Relaxed point defects in CaGa4 (I4/mmm)

Each is one defect in a periodic cell, named by the atoms that it adds and removes. Nearby atoms may have rearranged, and its site needn't be the most stable one. Unless it was free, the lattice is the bulk crystal's, which may come from another functional.

One Ca vacancy (Ca9Ga40), relaxed in r2SCAN:
49
Lattice="-8.6407 4.3204 0 -6.4806 -6.4806 -5.3135 -10.8009 -6.4806 5.3135" pbc="T T T"
Ga -13.086 -4.353 -4.1
Ga -8.74 -4.403 -4.086
Ga -10.884 -8.598 -2.655
Ga -12.855 -6.511 -2.652
Ga -8.533 -6.527 -2.676
Ga -10.891 -4.26 -2.657
Ga -6.569 -4.275 -2.683
Ga -15.2 -4.242 -2.689
Ga -12.878 -2.208 -2.662
Ga -10.923 0.082 -2.659
Ga -17.205 -6.537 -2.65
Ga -8.565 -2.215 -2.642
Ga -15.028 -10.745 -1.239
Ga -19.347 -6.437 -1.217
Ga -15.016 -6.398 -1.239
Ga -10.67 -6.421 -1.22
Ga -15.01 -2.085 -1.227
Ga -10.709 -2.069 -1.215
Ga -6.356 -2.095 -1.242
Ga -10.639 2.283 -1.191
Ca -17.283 -8.672 -0.001
Ca -21.626 -8.646 0
Ca -12.967 -8.648 -0.013
Ca -17.275 -4.329 -0.007
Ca -12.961 -4.32 0
Ca -8.647 -4.312 0.007
Ca -12.956 0.007 0.013
Ca -8.639 0.032 0.001
Ca -4.296 0.005 0
Ga -15.283 -10.924 1.191
Ga -15.213 -6.572 1.215
Ga -10.912 -6.555 1.227
Ga -19.566 -6.546 1.242
Ga -15.252 -2.22 1.22
Ga -10.907 -2.243 1.239
Ga -6.575 -2.204 1.217
Ga -10.894 2.105 1.239
Ga -17.357 -6.426 2.642
Ga -8.717 -2.104 2.65
Ga -14.999 -8.723 2.659
Ga -13.044 -6.432 2.662
Ga -19.353 -4.366 2.683
Ga -15.032 -4.38 2.657
Ga -10.722 -4.399 2.689
Ga -17.389 -2.113 2.676
Ga -13.067 -2.13 2.652
Ga -15.038 -0.042 2.655
Ga -12.836 -4.287 4.1
Ga -17.182 -4.238 4.086

One Ga vacancy (Ca10Ga39), relaxed in r2SCAN:
49
Lattice="-8.6407 4.3204 0 -6.4806 -6.4806 -5.3135 -10.8009 -6.4806 5.3135" pbc="T T T"
Ga -12.947 -4.258 -4.1
Ga -8.644 -4.312 -4.074
Ga -10.781 -8.639 -2.688
Ga -17.228 -6.456 -2.68
Ga -12.911 -6.455 -2.723
Ga -6.427 -4.405 -2.681
Ga -15.044 -4.251 -2.694
Ga -10.86 -4.262 -2.688
Ga -10.89 -0.083 -2.689
Ga -8.571 -6.465 -2.634
Ga -8.595 -2.157 -2.64
Ga -15.057 -6.453 -1.272
Ga -10.778 -6.455 -1.268
Ga -14.984 -2.167 -1.269
Ga -10.823 -2.173 -1.282
Ga -6.381 -2.198 -1.275
Ga -10.737 2.115 -1.26
Ga -15.06 -10.789 -1.234
Ga -19.383 -6.481 -1.231
Ca -21.566 -8.643 0.004
Ca -17.254 -8.626 -0.023
Ca -12.949 -8.626 -0.04
Ca -17.285 -4.292 -0.015
Ca -12.94 -4.31 -0.04
Ca -8.62 -4.312 -0.019
Ca -12.922 0.004 -0.043
Ca -8.588 -0.029 -0.042
Ca -4.288 -0.01 -0.03
Ga -15.136 -10.844 1.222
Ga -19.497 -6.472 1.229
Ga -10.824 -6.458 1.19
Ga -15.145 -6.43 1.191
Ga -6.459 -2.174 1.189
Ga -15.144 -2.146 1.18
Ga -10.799 -2.143 1.182
Ga -10.762 2.188 1.205
Ga -15.043 -8.638 2.592
Ga -17.301 -6.501 2.611
Ga -12.976 -6.493 2.625
Ga -19.385 -4.295 2.643
Ga -10.747 -4.304 2.647
Ga -17.302 -2.158 2.634
Ga -12.968 -2.172 2.631
Ga -8.626 -2.147 2.611
Ga -15.059 -0.006 2.648
Ga -15.056 -4.284 2.652
Ga -17.212 -4.338 4.073
Ga -12.898 -4.336 4.09
Ca -19.427 -2.161 5.297
